Relaxed structures: Mg2Sc3Ni3

In Mg2Sc3Ni3, one Ni atom in 12 was replaced by Mn, Co or Au. All runs used one cell of 32 atoms, in which the atoms and the lattice relaxed.

Mg2Sc3Ni3 (P63/mcm), relaxed in r2SCAN:
{"group": "P6_3/mcm", "cell": {"a": 7.688, "c": 5.383}, "sites": [["Mg", "4d", "1/3", "2/3", 0], ["Ni", "6g", 0, 0.3893, 0.75], ["Sc", "6g", 0, 0.2658, 0.25]]}

Mg2Sc3Ni3 (P63/mcm), relaxed in PBEsol:
{"group": "P6_3/mcm", "cell": {"a": 7.631, "c": 5.331}, "sites": [["Mg", "4d", "1/3", "2/3", 0], ["Ni", "6g", 0, 0.3901, 0.25], ["Sc", "6g", 0, 0.2641, 0.75]]}

Mg2Sc3Ni3 (P63/mcm), relaxed in HSE06:
{"group": "P6_3/mcm", "cell": {"a": 7.693, "c": 5.408}, "sites": [["Mg", "4d", "1/3", "2/3", 0], ["Ni", "6g", 0, 0.3896, 0.75], ["Sc", "6g", 0, 0.2651, 0.25]]}

Mn substituting for Ni in Mg2Sc3Ni3 (P63/mcm), 1 in 12, spin-polarized, relaxed in r2SCAN:
{"group": "Amm2", "cell": {"a": 10.791, "b": 13.416, "c": 7.714}, "sites": [["Mg", "8f", 0.125, 0.1652, 0.5001], ["Mg", "8f", 0.3736, 0.1724, 0.4983], ["Mn", "2b", 0.5, 0, 0.5921], ["Ni", "2a", 0, 0, 0.6153], ["Ni", "4c", 0.2653, 0, 0.3941], ["Ni", "4d", 0, 0.1938, 0.1955], ["Ni", "4e", 0.5, 0.1942, 0.194], ["Ni", "8f", 0.2507, 0.1933, 0.8049], ["Sc", "2a", 0, 0, 0.2671], ["Sc", "2b", 0.5, 0, 0.243], ["Sc", "4c", 0.2422, 0, 0.7394], ["Sc", "4d", 0, 0.135, 0.869], ["Sc", "4e", 0.5, 0.135, 0.8725], ["Sc", "8f", 0.2473, 0.1333, 0.1349]]}

Mn substituting for Ni in Mg2Sc3Ni3 (P63/mcm), 1 in 12, spin-polarized, relaxed in PBEsol:
{"group": "Amm2", "cell": {"a": 10.695, "b": 13.265, "c": 7.624}, "sites": [["Mg", "8f", 0.1251, 0.1659, 0.4991], ["Mg", "8f", 0.3746, 0.1703, 0.4992], ["Mn", "2b", 0.5, 0, 0.5999], ["Ni", "2a", 0, 0, 0.6105], ["Ni", "4c", 0.2578, 0, 0.3938], ["Ni", "4d", 0, 0.195, 0.1945], ["Ni", "4e", 0.5, 0.1951, 0.1944], ["Ni", "8f", 0.2509, 0.1943, 0.8045], ["Sc", "2a", 0, 0, 0.263], ["Sc", "2b", 0.5, 0, 0.26], ["Sc", "4c", 0.2446, 0, 0.7388], ["Sc", "4d", 0, 0.1328, 0.8685], ["Sc", "4e", 0.5, 0.1309, 0.871], ["Sc", "8f", 0.2478, 0.1319, 0.1333]]}

Mn substituting for Ni in Mg2Sc3Ni3 (P63/mcm), 1 in 12, spin-polarized, relaxed in HSE06:
{"group": "Amm2", "cell": {"a": 10.84, "b": 13.463, "c": 7.744}, "sites": [["Mg", "8f", 0.1249, 0.1651, 0.5006], ["Mg", "8f", 0.3728, 0.1735, 0.4979], ["Mn", "2b", 0.5, 0, 0.5894], ["Ni", "2a", 0, 0, 0.6158], ["Ni", "4c", 0.2663, 0, 0.3934], ["Ni", "4d", 0, 0.1933, 0.1959], ["Ni", "4e", 0.5, 0.1941, 0.1938], ["Ni", "8f", 0.2508, 0.1928, 0.8051], ["Sc", "2a", 0, 0, 0.2666], ["Sc", "2b", 0.5, 0, 0.2369], ["Sc", "4c", 0.2411, 0, 0.7404], ["Sc", "4d", 0, 0.1353, 0.8692], ["Sc", "4e", 0.5, 0.1366, 0.875], ["Sc", "8f", 0.2467, 0.1334, 0.1354]]}

Co substituting for Ni in Mg2Sc3Ni3 (P63/mcm), 1 in 12, relaxed in r2SCAN:
{"group": "Amm2", "cell": {"a": 10.753, "b": 13.313, "c": 7.681}, "sites": [["Co", "2b", 0.5, 0, 0.6174], ["Mg", "8f", 0.125, 0.1667, 0.4992], ["Mg", "8f", 0.3753, 0.167, 0.501], ["Ni", "2a", 0, 0, 0.6087], ["Ni", "4c", 0.2497, 0, 0.3889], ["Ni", "4d", 0, 0.1948, 0.1934], ["Ni", "4e", 0.5, 0.1939, 0.1946], ["Ni", "8f", 0.249, 0.1951, 0.8058], ["Sc", "2a", 0, 0, 0.2648], ["Sc", "2b", 0.5, 0, 0.274], ["Sc", "4c", 0.2515, 0, 0.7321], ["Sc", "4d", 0, 0.1326, 0.8659], ["Sc", "4e", 0.5, 0.1302, 0.8644], ["Sc", "8f", 0.2502, 0.1326, 0.1332]]}

Co substituting for Ni in Mg2Sc3Ni3 (P63/mcm), 1 in 12, relaxed in PBEsol:
{"group": "Amm2", "cell": {"a": 10.654, "b": 13.22, "c": 7.622}, "sites": [["Co", "2b", 0.5, 0, 0.6163], ["Mg", "8f", 0.125, 0.1667, 0.4993], ["Mg", "8f", 0.3753, 0.167, 0.5009], ["Ni", "2a", 0, 0, 0.608], ["Ni", "4c", 0.2495, 0, 0.3898], ["Ni", "4d", 0, 0.1952, 0.1939], ["Ni", "4e", 0.5, 0.1943, 0.1948], ["Ni", "8f", 0.2491, 0.1954, 0.8054], ["Sc", "2a", 0, 0, 0.2629], ["Sc", "2b", 0.5, 0, 0.2725], ["Sc", "4c", 0.2516, 0, 0.734], ["Sc", "4d", 0, 0.1317, 0.8669], ["Sc", "4e", 0.5, 0.1296, 0.8652], ["Sc", "8f", 0.2502, 0.1318, 0.1323]]}

Co substituting for Ni in Mg2Sc3Ni3 (P63/mcm), 1 in 12, relaxed in HSE06:
{"group": "Amm2", "cell": {"a": 10.8, "b": 13.316, "c": 7.687}, "sites": [["Co", "2b", 0.5, 0, 0.6216], ["Mg", "8f", 0.125, 0.1663, 0.4992], ["Mg", "8f", 0.3753, 0.1675, 0.5013], ["Ni", "2a", 0, 0, 0.6078], ["Ni", "4c", 0.2508, 0, 0.3889], ["Ni", "4d", 0, 0.1954, 0.1937], ["Ni", "4e", 0.5, 0.1934, 0.1948], ["Ni", "8f", 0.247, 0.1958, 0.806], ["Sc", "2a", 0, 0, 0.2635], ["Sc", "2b", 0.5, 0, 0.2733], ["Sc", "4c", 0.2527, 0, 0.7324], ["Sc", "4d", 0, 0.1318, 0.8665], ["Sc", "4e", 0.5, 0.128, 0.8624], ["Sc", "8f", 0.2503, 0.1318, 0.1326]]}

Au substituting for Ni in Mg2Sc3Ni3 (P63/mcm), 1 in 12, relaxed in r2SCAN:
{"group": "Amm2", "cell": {"a": 10.809, "b": 13.41, "c": 7.72}, "sites": [["Au", "2b", 0.5, 0, 0.607], ["Mg", "8f", 0.1244, 0.1664, 0.5007], ["Mg", "8f", 0.3731, 0.1685, 0.4981], ["Ni", "2a", 0, 0, 0.6134], ["Ni", "4c", 0.2483, 0, 0.3875], ["Ni", "4d", 0, 0.1944, 0.1953], ["Ni", "4e", 0.5, 0.1941, 0.1941], ["Ni", "8f", 0.2488, 0.194, 0.8061], ["Sc", "2a", 0, 0, 0.2675], ["Sc", "2b", 0.5, 0, 0.2487], ["Sc", "4c", 0.2436, 0, 0.7368], ["Sc", "4d", 0, 0.1343, 0.868], ["Sc", "4e", 0.5, 0.1393, 0.8727], ["Sc", "8f", 0.2485, 0.1339, 0.1338]]}

Au substituting for Ni in Mg2Sc3Ni3 (P63/mcm), 1 in 12, relaxed in PBEsol:
{"group": "Amm2", "cell": {"a": 10.703, "b": 13.309, "c": 7.665}, "sites": [["Au", "2b", 0.5, 0, 0.6042], ["Mg", "8f", 0.1244, 0.1662, 0.5008], ["Mg", "8f", 0.3731, 0.1692, 0.498], ["Ni", "2a", 0, 0, 0.6126], ["Ni", "4c", 0.2499, 0, 0.3889], ["Ni", "4d", 0, 0.1949, 0.196], ["Ni", "4e", 0.5, 0.1948, 0.1947], ["Ni", "8f", 0.2485, 0.1945, 0.8055], ["Sc", "2a", 0, 0, 0.2657], ["Sc", "2b", 0.5, 0, 0.2454], ["Sc", "4c", 0.2439, 0, 0.7393], ["Sc", "4d", 0, 0.1332, 0.8694], ["Sc", "4e", 0.5, 0.1376, 0.8735], ["Sc", "8f", 0.2484, 0.1326, 0.1328]]}

Au substituting for Ni in Mg2Sc3Ni3 (P63/mcm), 1 in 12, relaxed in HSE06:
{"group": "Amm2", "cell": {"a": 10.857, "b": 13.426, "c": 7.726}, "sites": [["Au", "2b", 0.5, 0, 0.6059], ["Mg", "8f", 0.1244, 0.1663, 0.5008], ["Mg", "8f", 0.3731, 0.1688, 0.4983], ["Ni", "2a", 0, 0, 0.6131], ["Ni", "4c", 0.2495, 0, 0.3878], ["Ni", "4d", 0, 0.1944, 0.1954], ["Ni", "4e", 0.5, 0.1942, 0.1941], ["Ni", "8f", 0.2491, 0.1944, 0.8061], ["Sc", "2a", 0, 0, 0.2668], ["Sc", "2b", 0.5, 0, 0.2478], ["Sc", "4c", 0.2438, 0, 0.7376], ["Sc", "4d", 0, 0.1339, 0.8682], ["Sc", "4e", 0.5, 0.1386, 0.8733], ["Sc", "8f", 0.2482, 0.1334, 0.1333]]}
